Relaxed structures from a DFT study of interstitial H at the coherent twin boundary on (111) in Cu (Fm-3m)

They can include metastable forms and reference structures, such as a clean host or a free molecule. Learned potentials proposed many of the starting structures, and made any amorphous part.

A guest at one site (Cu192H), relaxed in r2SCAN:
193
Lattice="7.5852 -4.3793 0 0 8.7586 0 0 0 33.0426" pbc="T T T"
Cu 7.584 -2.919 2.042
Cu 3.791 -0.729 2.049
Cu 2.53 1.46 2.042
Cu 1.265 3.647 2.049
Cu 6.323 3.65 2.049
Cu 1.265 8.027 2.042
Cu 5.056 -2.919 2.052
Cu 6.32 -0.73 2.052
Cu 5.058 1.46 2.052
Cu 3.794 3.649 2.052
Cu 0.001 5.838 2.052
Cu 2.528 5.838 2.052
Cu 6.321 -3.646 4.112
Cu 5.052 -1.457 4.114
Cu 7.582 -1.462 4.112
Cu 1.265 0.73 4.095
Cu 3.793 0.734 4.112
Cu 6.321 0.73 4.117
Cu 2.533 2.917 4.112
Cu 5.063 2.922 4.114
Cu 1.265 5.102 4.114
Cu 3.793 5.109 4.117
Cu 0.004 7.296 4.112
Cu 2.525 7.296 4.112
Cu 6.306 -2.181 6.177
Cu 2.554 -0.015 6.16
Cu 5.057 0.005 6.183
Cu 7.581 -0.003 6.183
Cu 1.265 2.218 6.16
Cu 3.808 2.198 6.177
Cu 6.326 2.187 6.183
Cu 2.533 4.376 6.183
Cu 5.058 4.384 6.183
Cu 7.56 4.364 6.16
Cu 1.265 6.551 6.177
Cu 3.788 6.567 6.183
H 1.265 0.73 7.231
Cu 7.557 -2.904 8.278
Cu 3.806 -0.738 8.262
Cu 6.324 -0.728 8.256
Cu 2.557 1.476 8.278
Cu 5.058 1.456 8.256
Cu 7.582 1.461 8.256
Cu 6.308 3.641 8.262
Cu 1.265 3.665 8.262
Cu 3.79 3.652 8.256
Cu 2.532 5.84 8.256
Cu 5.056 5.835 8.256
Cu 1.265 7.996 8.278
Cu 6.318 -2.188 10.331
Cu 2.531 -0.002 10.337
Cu 5.057 0.001 10.329
Cu 7.584 -0.002 10.329
Cu 1.265 2.192 10.337
Cu 3.796 2.191 10.331
Cu 6.323 2.189 10.329
Cu 2.53 4.378 10.329
Cu 5.057 4.381 10.329
Cu 7.583 4.378 10.337
Cu 1.265 6.565 10.331
Cu 3.791 6.568 10.329
Cu 6.321 -3.649 12.395
Cu 5.055 -1.459 12.391
Cu 7.584 -1.46 12.395
Cu 1.265 0.73 12.397
Cu 3.794 0.731 12.395
Cu 6.321 0.73 12.392
Cu 2.53 2.919 12.395
Cu 5.059 2.92 12.391
Cu 1.265 5.107 12.391
Cu 3.793 5.109 12.392
Cu 0.001 7.297 12.395
Cu 2.528 7.297 12.395
Cu 5.056 -2.919 14.456
Cu 1.265 -0.73 14.458
Cu 3.793 -0.73 14.457
Cu 6.32 -0.73 14.456
Cu 0 1.459 14.458
Cu 2.529 1.459 14.458
Cu 5.058 1.46 14.456
Cu 1.265 3.649 14.457
Cu 3.794 3.649 14.456
Cu 6.321 3.649 14.457
Cu 0.001 5.838 14.456
Cu 2.528 5.838 14.456
Cu 3.793 -2.19 16.519
Cu 6.321 -2.19 16.519
Cu 0 0 16.52
Cu 2.529 0 16.52
Cu 5.057 0 16.519
Cu 1.265 2.189 16.52
Cu 3.793 2.19 16.519
Cu 6.322 2.189 16.519
Cu 0 4.379 16.519
Cu 2.529 4.379 16.519
Cu 5.057 4.379 16.519
Cu 1.265 6.568 16.519
Cu 6.321 -3.65 18.582
Cu 2.529 -1.46 18.582
Cu 5.057 -1.46 18.582
Cu 1.265 0.73 18.582
Cu 3.793 0.73 18.582
Cu 6.321 0.73 18.583
Cu 0 2.919 18.582
Cu 2.529 2.919 18.582
Cu 5.057 2.919 18.582
Cu 1.265 5.109 18.582
Cu 3.793 5.109 18.583
Cu 0 7.298 18.582
Cu 5.057 -2.92 20.645
Cu 1.265 -0.73 20.645
Cu 3.793 -0.73 20.644
Cu 6.321 -0.731 20.645
Cu 0 1.459 20.645
Cu 2.529 1.459 20.645
Cu 5.057 1.46 20.645
Cu 1.265 3.649 20.644
Cu 3.793 3.649 20.645
Cu 6.321 3.649 20.644
Cu 0.001 5.839 20.645
Cu 2.528 5.839 20.645
Cu 3.793 -2.19 22.706
Cu 6.321 -2.19 22.707
Cu 0 0 22.706
Cu 2.529 0 22.706
Cu 5.057 0 22.706
Cu 1.265 2.189 22.706
Cu 3.793 2.189 22.707
Cu 6.321 2.189 22.706
Cu 0 4.379 22.706
Cu 2.529 4.379 22.706
Cu 5.057 4.379 22.706
Cu 1.265 6.569 22.707
Cu 6.321 -3.65 24.774
Cu 2.529 -1.46 24.774
Cu 5.057 -1.46 24.774
Cu 1.265 0.73 24.774
Cu 3.793 0.729 24.774
Cu 6.321 0.73 24.774
Cu 0 2.919 24.774
Cu 2.529 2.919 24.774
Cu 5.057 2.919 24.774
Cu 1.265 5.109 24.774
Cu 3.793 5.109 24.774
Cu 0 7.299 24.774
Cu 3.793 -2.19 26.841
Cu 6.321 -2.19 26.841
Cu 0.001 0 26.842
Cu 2.528 0 26.842
Cu 5.057 0 26.841
Cu 1.265 2.189 26.842
Cu 3.793 2.189 26.841
Cu 6.321 2.189 26.841
Cu 0 4.379 26.841
Cu 2.529 4.379 26.841
Cu 5.057 4.379 26.841
Cu 1.265 6.568 26.841
Cu 5.057 -2.92 28.903
Cu 1.265 -0.731 28.903
Cu 3.793 -0.73 28.903
Cu 6.321 -0.73 28.903
Cu 0 1.46 28.903
Cu 2.529 1.46 28.903
Cu 5.057 1.46 28.903
Cu 1.265 3.649 28.903
Cu 3.793 3.649 28.903
Cu 6.321 3.649 28.903
Cu 0 5.838 28.903
Cu 2.529 5.838 28.903
Cu 6.321 -3.65 30.966
Cu 2.529 -1.461 30.966
Cu 5.056 -1.46 30.966
Cu 1.265 0.73 30.964
Cu 3.794 0.73 30.966
Cu 6.321 0.73 30.967
Cu 0 2.92 30.966
Cu 2.529 2.92 30.966
Cu 5.058 2.92 30.966
Cu 1.265 5.108 30.966
Cu 3.793 5.109 30.967
Cu 0 7.298 30.966
Cu 3.793 -2.19 33.03
Cu 6.319 -2.189 33.028
Cu 0 0 33.025
Cu 2.529 0 33.025
Cu 5.057 0 33.03
Cu 1.265 2.189 33.025
Cu 3.795 2.19 33.028
Cu 6.322 2.189 33.03
Cu 0 4.379 33.03
Cu 2.529 4.379 33.03
Cu 5.057 4.379 33.03
Cu 1.265 6.566 33.028

A guest at one site (Cu192H), relaxed in r2SCAN:
193
Lattice="7.5852 -4.3793 0 0 8.7586 0 0 0 33.0426" pbc="T T T"
Cu 3.793 -2.189 -0.002
Cu 6.32 -2.188 -0.001
Cu 0 0.002 0.001
Cu 2.528 0.002 0.001
Cu 5.057 0.001 -0.002
Cu 1.264 2.191 0.001
Cu 3.792 2.191 -0.001
Cu 6.32 2.191 -0.002
Cu 0 4.381 -0.002
Cu 2.528 4.381 -0.002
Cu 5.056 4.381 -0.002
Cu 1.264 6.57 -0.001
Cu 5.056 -2.918 2.061
Cu 1.264 -0.729 2.062
Cu 3.793 -0.729 2.06
Cu 6.321 -0.728 2.061
Cu -0.001 1.461 2.062
Cu 2.528 1.461 2.062
Cu 5.056 1.461 2.061
Cu 1.264 3.652 2.06
Cu 3.792 3.651 2.061
Cu 6.32 3.651 2.06
Cu -0.001 5.841 2.061
Cu 2.528 5.841 2.061
Cu 6.32 -3.648 4.123
Cu 2.528 -1.458 4.123
Cu 5.056 -1.458 4.123
Cu 1.264 0.731 4.122
Cu 3.792 0.731 4.123
Cu 6.321 0.731 4.123
Cu 0 2.921 4.123
Cu 2.528 2.921 4.123
Cu 5.056 2.921 4.123
Cu 1.264 5.111 4.123
Cu 3.792 5.111 4.123
Cu -0.001 7.3 4.123
Cu 3.792 -2.188 6.184
Cu 6.321 -2.188 6.184
Cu 0 0.002 6.184
Cu 2.528 0.002 6.184
Cu 5.056 0.001 6.184
Cu 1.264 2.191 6.184
Cu 3.792 2.191 6.184
Cu 6.321 2.191 6.184
Cu 0 4.381 6.184
Cu 2.528 4.381 6.184
Cu 5.057 4.381 6.184
Cu 1.264 6.571 6.184
Cu 5.056 -2.918 8.251
Cu 1.264 -0.729 8.251
Cu 3.792 -0.728 8.251
Cu 6.32 -0.728 8.251
Cu -0.001 1.461 8.251
Cu 2.528 1.461 8.251
Cu 5.057 1.461 8.251
Cu 1.264 3.651 8.251
Cu 3.792 3.651 8.251
Cu 6.321 3.651 8.251
Cu 0 5.84 8.251
Cu 2.528 5.84 8.251
Cu 3.792 -2.188 10.317
Cu 6.321 -2.188 10.318
Cu 0 0.002 10.317
Cu 2.528 0.002 10.317
Cu 5.056 0.001 10.317
Cu 1.264 2.191 10.317
Cu 3.792 2.191 10.318
Cu 6.32 2.191 10.317
Cu 0 4.381 10.317
Cu 2.528 4.381 10.317
Cu 5.057 4.38 10.317
Cu 1.264 6.571 10.318
Cu 6.32 -3.648 12.379
Cu 2.528 -1.458 12.379
Cu 5.057 -1.458 12.379
Cu 1.264 0.731 12.378
Cu 3.792 0.731 12.379
Cu 6.321 0.731 12.378
Cu 0 2.921 12.379
Cu 2.528 2.921 12.379
Cu 5.056 2.921 12.379
Cu 7.584 2.921 12.379
Cu 1.264 5.111 12.379
Cu 3.792 5.111 12.378
Cu 5.057 -2.919 14.441
Cu 1.264 -0.728 14.439
Cu 3.793 -0.729 14.442
Cu 6.322 -0.728 14.441
Cu 0 1.461 14.439
Cu 2.528 1.461 14.439
Cu 5.056 1.46 14.441
Cu 7.584 1.462 14.441
Cu 1.264 3.652 14.442
Cu 3.791 3.651 14.441
Cu 6.319 3.65 14.442
Cu 2.529 5.841 14.441
Cu 3.794 -2.189 16.504
Cu 6.321 -2.189 16.501
Cu 0 0.001 16.499
Cu 2.528 0.001 16.499
Cu 5.058 0 16.504
Cu 1.264 2.191 16.499
Cu 3.791 2.191 16.501
Cu 6.318 2.19 16.504
Cu 0 4.383 16.504
Cu 2.528 4.383 16.504
Cu 5.055 4.379 16.504
Cu 1.264 6.571 16.501
Cu 2.531 -1.458 18.561
Cu 5.062 -1.461 18.569
Cu 1.264 0.731 18.561
Cu 3.793 0.729 18.561
Cu 6.321 0.731 18.572
Cu 0.001 2.923 18.561
Cu 2.526 2.923 18.561
Cu 5.051 2.918 18.569
Cu 7.582 2.921 18.561
Cu 1.264 5.117 18.569
Cu 3.792 5.111 18.572
Cu 6.319 5.108 18.561
Cu 7.58 -2.915 20.615
Cu 3.804 -0.735 20.622
Cu 6.329 -0.729 20.634
Cu 2.533 1.464 20.615
Cu 5.052 1.455 20.634
Cu 7.582 1.469 20.634
Cu 3.784 3.65 20.634
Cu 6.309 3.644 20.622
Cu 1.264 3.664 20.622
Cu 2.531 5.848 20.634
Cu 5.061 5.834 20.634
Cu 1.264 8.025 20.615
Cu 6.312 -2.183 22.701
Cu 2.599 -0.039 22.672
Cu 5.068 0.001 22.703
Cu 7.58 0.012 22.703
Cu 3.8 2.196 22.701
Cu 6.314 2.181 22.703
Cu 1.264 2.273 22.672
Cu 7.514 4.34 22.672
Cu 2.533 4.391 22.703
Cu 5.045 4.38 22.703
Cu 1.264 6.561 22.701
Cu 3.799 6.561 22.703
H 1.264 0.731 23.231
Cu 5.056 -1.458 24.777
Cu 7.577 -1.447 24.787
Cu 3.806 0.732 24.787
Cu 6.321 0.731 24.782
Cu 2.535 2.933 24.787
Cu 5.057 2.922 24.777
Cu 7.579 2.909 24.787
Cu 1.264 5.11 24.777
Cu 3.792 5.111 24.782
Cu 6.307 5.111 24.787
Cu 2.534 7.288 24.787
Cu 1.264 0.731 24.872
Cu 6.323 -2.189 26.85
Cu 3.79 2.19 26.85
Cu 1.264 6.573 26.85
Cu 3.798 -2.19 26.855
Cu 2.536 -0.003 26.865
Cu 5.061 -0.002 26.855
Cu 1.264 2.2 26.865
Cu 6.315 2.189 26.855
Cu 0 4.387 26.855
Cu 2.527 4.387 26.855
Cu 5.052 4.377 26.855
Cu 7.577 4.376 26.865
Cu 5.059 -2.92 28.916
Cu 7.584 -2.918 28.922
Cu 1.264 -0.729 28.922
Cu 3.794 -0.73 28.919
Cu 6.324 -0.73 28.916
Cu 2.528 1.462 28.922
Cu 5.054 1.459 28.916
Cu 7.584 1.465 28.916
Cu 3.789 3.65 28.916
Cu 6.318 3.65 28.919
Cu 1.264 3.653 28.919
Cu 2.529 5.844 28.916
Cu 6.321 -3.649 30.981
Cu 2.529 -1.458 30.981
Cu 5.058 -1.459 30.978
Cu 1.264 0.731 30.982
Cu 3.792 0.731 30.981
Cu 6.321 0.731 30.976
Cu 0 2.921 30.981
Cu 2.527 2.921 30.981
Cu 5.055 2.92 30.978
Cu 7.584 2.921 30.981
Cu 1.264 5.112 30.978
Cu 3.792 5.111 30.976

A guest at one site (Cu192H), relaxed in r2SCAN:
193
Lattice="7.5852 -4.3793 0 0 8.7586 0 0 0 33.0426" pbc="T T T"
Cu 5.052 -2.916 2.047
Cu 7.578 -2.916 2.032
Cu 3.788 -0.728 2.049
Cu 6.315 -0.728 2.047
Cu 2.536 1.463 2.032
Cu 5.062 1.464 2.047
Cu 1.264 3.644 2.049
Cu 3.799 3.651 2.047
Cu 6.325 3.651 2.049
Cu 0.001 5.832 2.047
Cu 2.527 5.832 2.047
Cu 1.264 8.019 2.032
Cu 1.264 0.729 4.025
Cu 5.054 -1.459 4.119
Cu 7.576 -1.45 4.109
Cu 3.807 0.732 4.109
Cu 6.321 0.729 4.115
Cu 2.538 2.93 4.109
Cu 5.059 2.92 4.119
Cu 7.581 2.905 4.109
Cu 1.264 5.105 4.119
Cu 3.793 5.108 4.115
Cu 6.307 5.111 4.109
Cu 2.533 7.285 4.109
H 1.264 0.729 5.668
Cu 6.312 -2.185 6.19
Cu 2.6 -0.042 6.217
Cu 5.069 -0.001 6.188
Cu 7.58 0.009 6.188
Cu 3.802 2.194 6.19
Cu 6.315 2.179 6.188
Cu 1.264 2.272 6.217
Cu 7.513 4.337 6.217
Cu 2.534 4.389 6.188
Cu 5.045 4.378 6.188
Cu 1.264 6.558 6.19
Cu 3.799 6.558 6.188
Cu 7.581 -2.918 8.278
Cu 3.804 -0.737 8.273
Cu 6.327 -0.731 8.263
Cu 2.533 1.462 8.278
Cu 5.053 1.454 8.263
Cu 7.582 1.465 8.263
Cu 3.786 3.648 8.263
Cu 6.31 3.642 8.273
Cu 1.264 3.661 8.273
Cu 2.531 5.844 8.263
Cu 5.06 5.833 8.263
Cu 1.264 8.023 8.278
Cu 6.317 -2.188 10.337
Cu 2.53 -0.001 10.336
Cu 5.058 -0.001 10.336
Cu 1.264 2.19 10.336
Cu 3.796 2.191 10.337
Cu 6.32 2.188 10.336
Cu 0 4.38 10.336
Cu 2.529 4.38 10.336
Cu 5.055 4.378 10.336
Cu 7.584 4.378 10.336
Cu 1.264 6.564 10.337
Cu 3.794 6.567 10.336
Cu 6.321 -3.65 12.396
Cu 5.056 -1.46 12.399
Cu 1.264 0.729 12.396
Cu 3.793 0.73 12.396
Cu 6.321 0.729 12.398
Cu 0 2.919 12.396
Cu 2.529 2.919 12.396
Cu 5.058 2.919 12.399
Cu 1.264 5.108 12.399
Cu 3.793 5.108 12.398
Cu 0 7.298 12.396
Cu 2.528 7.298 12.396
Cu 1.264 -0.73 14.458
Cu 3.792 -0.73 14.459
Cu 6.321 -0.731 14.459
Cu 0 1.459 14.458
Cu 2.528 1.459 14.458
Cu 5.057 1.459 14.459
Cu 1.264 3.648 14.459
Cu 3.792 3.649 14.459
Cu 6.321 3.649 14.459
Cu 0 5.839 14.459
Cu 2.529 5.839 14.459
Cu 5.057 5.838 14.459
Cu 3.793 -2.19 16.521
Cu 6.321 -2.19 16.521
Cu 0 -0.001 16.521
Cu 2.528 -0.001 16.521
Cu 5.057 -0.001 16.521
Cu 1.264 2.189 16.521
Cu 3.793 2.189 16.521
Cu 6.32 2.189 16.521
Cu 0.001 4.379 16.521
Cu 2.528 4.379 16.521
Cu 5.057 4.378 16.521
Cu 1.264 6.568 16.521
Cu 6.321 -3.65 18.583
Cu 2.529 -1.461 18.583
Cu 5.057 -1.461 18.583
Cu 1.264 0.729 18.583
Cu 3.793 0.729 18.583
Cu 6.321 0.729 18.583
Cu 0 2.919 18.583
Cu 2.528 2.919 18.583
Cu 5.057 2.919 18.583
Cu 1.264 5.109 18.583
Cu 3.793 5.108 18.583
Cu 0 7.298 18.583
Cu 5.057 -2.92 20.645
Cu 1.264 -0.731 20.644
Cu 3.793 -0.731 20.645
Cu 6.321 -0.731 20.645
Cu 0 1.459 20.644
Cu 2.529 1.459 20.644
Cu 5.057 1.459 20.645
Cu 1.264 3.649 20.645
Cu 3.793 3.649 20.645
Cu 6.321 3.649 20.645
Cu 0 5.838 20.645
Cu 2.528 5.838 20.645
Cu 3.792 -2.19 22.706
Cu 6.321 -2.19 22.706
Cu 0 -0.001 22.706
Cu 2.528 -0.001 22.706
Cu 5.057 -0.001 22.706
Cu 1.264 2.189 22.706
Cu 3.793 2.189 22.706
Cu 6.321 2.189 22.706
Cu 0 4.378 22.706
Cu 2.528 4.378 22.706
Cu 5.057 4.379 22.706
Cu 1.264 6.568 22.706
Cu 6.321 -3.65 24.772
Cu 5.057 -1.46 24.773
Cu 1.264 0.729 24.773
Cu 3.793 0.73 24.772
Cu 6.321 0.729 24.772
Cu 0 2.919 24.772
Cu 2.529 2.919 24.772
Cu 5.057 2.919 24.773
Cu 1.264 5.109 24.773
Cu 3.793 5.108 24.772
Cu 0 7.298 24.772
Cu 2.528 7.298 24.772
Cu 6.32 -2.19 26.84
Cu 0 -0.001 26.838
Cu 2.528 -0.001 26.838
Cu 5.057 0 26.839
Cu 1.264 2.189 26.838
Cu 3.793 2.189 26.84
Cu 6.321 2.189 26.839
Cu 0 4.378 26.839
Cu 2.529 4.378 26.839
Cu 5.057 4.379 26.839
Cu 1.264 6.567 26.84
Cu 3.792 6.568 26.839
Cu 5.056 -2.919 28.901
Cu 3.792 -0.73 28.9
Cu 6.32 -0.73 28.901
Cu 0 1.459 28.899
Cu 2.529 1.459 28.899
Cu 5.058 1.46 28.901
Cu 1.264 3.648 28.9
Cu 3.794 3.649 28.901
Cu 6.322 3.649 28.9
Cu 0 5.837 28.901
Cu 2.528 5.837 28.901
Cu 1.264 8.028 28.899
Cu 6.32 -3.649 30.96
Cu 5.055 -1.459 30.965
Cu 7.584 -1.46 30.96
Cu 1.264 0.729 30.958
Cu 3.793 0.73 30.96
Cu 6.321 0.729 30.966
Cu 2.53 2.919 30.96
Cu 5.059 2.92 30.965
Cu 1.264 5.106 30.965
Cu 3.793 5.108 30.966
Cu 0.001 7.297 30.96
Cu 2.528 7.297 30.96
Cu 6.318 -2.189 33.023
Cu 2.529 -0.001 33.017
Cu 5.054 0.002 33.028
Cu 1.264 2.189 33.017
Cu 3.795 2.191 33.023
Cu 6.324 2.19 33.028
Cu -0.001 4.375 33.028
Cu 2.529 4.375 33.028
Cu 5.059 4.381 33.028
Cu 1.264 6.565 33.023
Cu 3.789 6.569 33.028
Cu 0 8.758 33.017

A guest at one site (Cu192H), relaxed in r2SCAN:
193
Lattice="7.5852 -4.3793 0 0 8.7586 0 0 0 33.0426" pbc="T T T"
Cu 3.792 -2.189 -0.003
Cu 5.057 0.001 -0.003
Cu 6.321 2.191 -0.003
Cu 0 4.38 -0.003
Cu 2.528 4.38 -0.003
Cu 5.057 4.38 -0.003
Cu 5.057 -2.918 2.059
Cu 1.264 -0.729 2.059
Cu 3.793 -0.729 2.059
Cu 6.321 -0.729 2.059
Cu 0 1.461 2.059
Cu 2.528 1.461 2.059
Cu 5.057 1.461 2.059
Cu 1.264 3.651 2.059
Cu 3.793 3.65 2.059
Cu 6.321 3.65 2.059
Cu 0 5.84 2.059
Cu 2.528 5.84 2.059
Cu 6.321 -3.648 4.122
Cu 2.528 -1.459 4.122
Cu 5.057 -1.459 4.122
Cu 1.264 0.731 4.122
Cu 3.793 0.731 4.122
Cu 6.321 0.731 4.122
Cu 0 2.921 4.122
Cu 2.528 2.921 4.122
Cu 5.057 2.921 4.122
Cu 1.264 5.11 4.122
Cu 3.793 5.11 4.122
Cu 0 7.3 4.122
Cu 3.793 -2.189 6.183
Cu 6.321 -2.189 6.184
Cu 0 0.001 6.184
Cu 2.528 0.001 6.184
Cu 5.057 0.001 6.183
Cu 1.264 2.191 6.184
Cu 3.792 2.191 6.184
Cu 6.321 2.191 6.183
Cu 0 4.38 6.183
Cu 2.528 4.38 6.183
Cu 5.057 4.38 6.183
Cu 1.264 6.57 6.184
Cu 5.057 -2.918 8.251
Cu 1.264 -0.729 8.251
Cu 3.793 -0.729 8.251
Cu 6.321 -0.729 8.251
Cu 0 1.461 8.251
Cu 2.528 1.461 8.251
Cu 5.057 1.461 8.251
Cu 1.264 3.651 8.251
Cu 3.793 3.65 8.251
Cu 6.321 3.65 8.251
Cu 0 5.84 8.251
Cu 2.528 5.84 8.251
Cu 3.793 -2.189 10.318
Cu 6.321 -2.189 10.318
Cu 0 0.001 10.318
Cu 2.529 0.001 10.318
Cu 5.057 0.001 10.318
Cu 1.264 2.191 10.318
Cu 3.793 2.191 10.318
Cu 6.321 2.191 10.318
Cu 0 4.381 10.318
Cu 2.528 4.381 10.318
Cu 5.056 4.38 10.318
Cu 1.264 6.57 10.318
Cu 6.32 -3.649 12.38
Cu 2.529 -1.459 12.38
Cu 5.058 -1.459 12.38
Cu 1.264 0.731 12.378
Cu 3.793 0.731 12.38
Cu 6.321 0.731 12.381
Cu 0 2.921 12.38
Cu 2.528 2.921 12.38
Cu 5.056 2.92 12.38
Cu 1.264 5.111 12.38
Cu 3.793 5.11 12.381
Cu -0.001 7.299 12.38
Cu 5.057 -2.919 14.444
Cu 1.264 -0.729 14.44
Cu 3.794 -0.73 14.442
Cu 6.321 -0.729 14.444
Cu 0 1.461 14.44
Cu 2.528 1.461 14.44
Cu 5.057 1.46 14.444
Cu 6.319 3.649 14.442
Cu 1.264 3.653 14.442
Cu 3.792 3.651 14.444
Cu 0 5.84 14.444
Cu 2.529 5.84 14.444
Cu 7.584 -4.379 16.499
Cu 3.794 -2.189 16.509
Cu 6.323 -2.19 16.505
Cu 2.53 0 16.499
Cu 5.058 0 16.509
Cu 1.264 2.193 16.499
Cu 3.791 2.19 16.505
Cu 6.32 2.19 16.509
Cu 0 4.382 16.509
Cu 2.528 4.382 16.509
Cu 5.056 4.379 16.509
Cu 1.264 6.572 16.505
Cu 2.532 -1.457 18.569
Cu 5.062 -1.462 18.571
Cu 1.264 0.731 18.551
Cu 3.793 0.727 18.569
Cu 6.321 0.731 18.574
Cu 0.003 2.923 18.569
Cu 2.525 2.923 18.569
Cu 5.051 2.917 18.571
Cu 7.581 2.922 18.569
Cu 1.264 5.117 18.571
Cu 3.793 5.11 18.574
Cu 6.32 5.106 18.569
Cu 7.559 -2.904 20.617
Cu 3.807 -0.737 20.635
Cu 6.325 -0.727 20.641
Cu 2.554 1.476 20.617
Cu 5.057 1.456 20.641
Cu 7.581 1.463 20.641
Cu 6.306 3.642 20.635
Cu 1.264 3.667 20.635
Cu 3.788 3.653 20.641
Cu 2.532 5.843 20.641
Cu 5.057 5.835 20.641
Cu 1.264 8 20.617
H 1.264 0.731 21.676
Cu 6.307 -2.181 22.714
Cu 2.555 -0.014 22.73
Cu 5.057 0.005 22.708
Cu 7.581 -0.001 22.708
Cu 1.264 2.222 22.73
Cu 3.807 2.199 22.714
Cu 6.325 2.188 22.708
Cu 2.532 4.378 22.708
Cu 5.057 4.385 22.708
Cu 7.558 4.365 22.73
Cu 1.264 6.554 22.714
Cu 3.789 6.568 22.708
Cu 6.321 -3.645 24.784
Cu 5.053 -1.456 24.783
Cu 7.582 -1.46 24.784
Cu 1.264 0.731 24.799
Cu 3.793 0.734 24.784
Cu 6.321 0.731 24.781
Cu 2.532 2.919 24.784
Cu 5.061 2.923 24.783
Cu 1.264 5.105 24.783
Cu 3.793 5.11 24.781
Cu 0.003 7.298 24.784
Cu 2.526 7.298 24.784
Cu 3.792 -2.189 26.851
Cu 6.32 -2.188 26.852
Cu 2.53 0 26.855
Cu 5.057 0.001 26.851
Cu 1.264 2.193 26.855
Cu 3.793 2.191 26.852
Cu 6.321 2.19 26.851
Cu 0 4.38 26.851
Cu 2.529 4.38 26.851
Cu 5.057 4.381 26.851
Cu 7.583 4.379 26.855
Cu 1.264 6.569 26.852
Cu 5.056 -2.918 28.913
Cu 1.264 -0.729 28.914
Cu 3.793 -0.729 28.915
Cu 6.321 -0.729 28.913
Cu 0 1.461 28.914
Cu 2.529 1.461 28.914
Cu 5.057 1.461 28.913
Cu 6.32 3.65 28.915
Cu 1.264 3.651 28.915
Cu 3.793 3.651 28.913
Cu 0 5.84 28.913
Cu 2.528 5.84 28.913
Cu 6.321 -3.648 30.976
Cu 2.529 -1.459 30.976
Cu 5.057 -1.459 30.977
Cu 1.264 0.731 30.976
Cu 3.793 0.731 30.976
Cu 6.321 0.731 30.976
Cu 0 2.921 30.976
Cu 2.529 2.921 30.976
Cu 5.057 2.92 30.977
Cu 1.264 5.11 30.977
Cu 3.793 5.11 30.976
Cu 0 7.3 30.976
Cu 6.321 -2.189 33.039
Cu 0 0.001 33.039
Cu 2.528 0.001 33.039
Cu 1.264 2.191 33.039
Cu 3.793 2.191 33.039
Cu 1.264 6.57 33.039
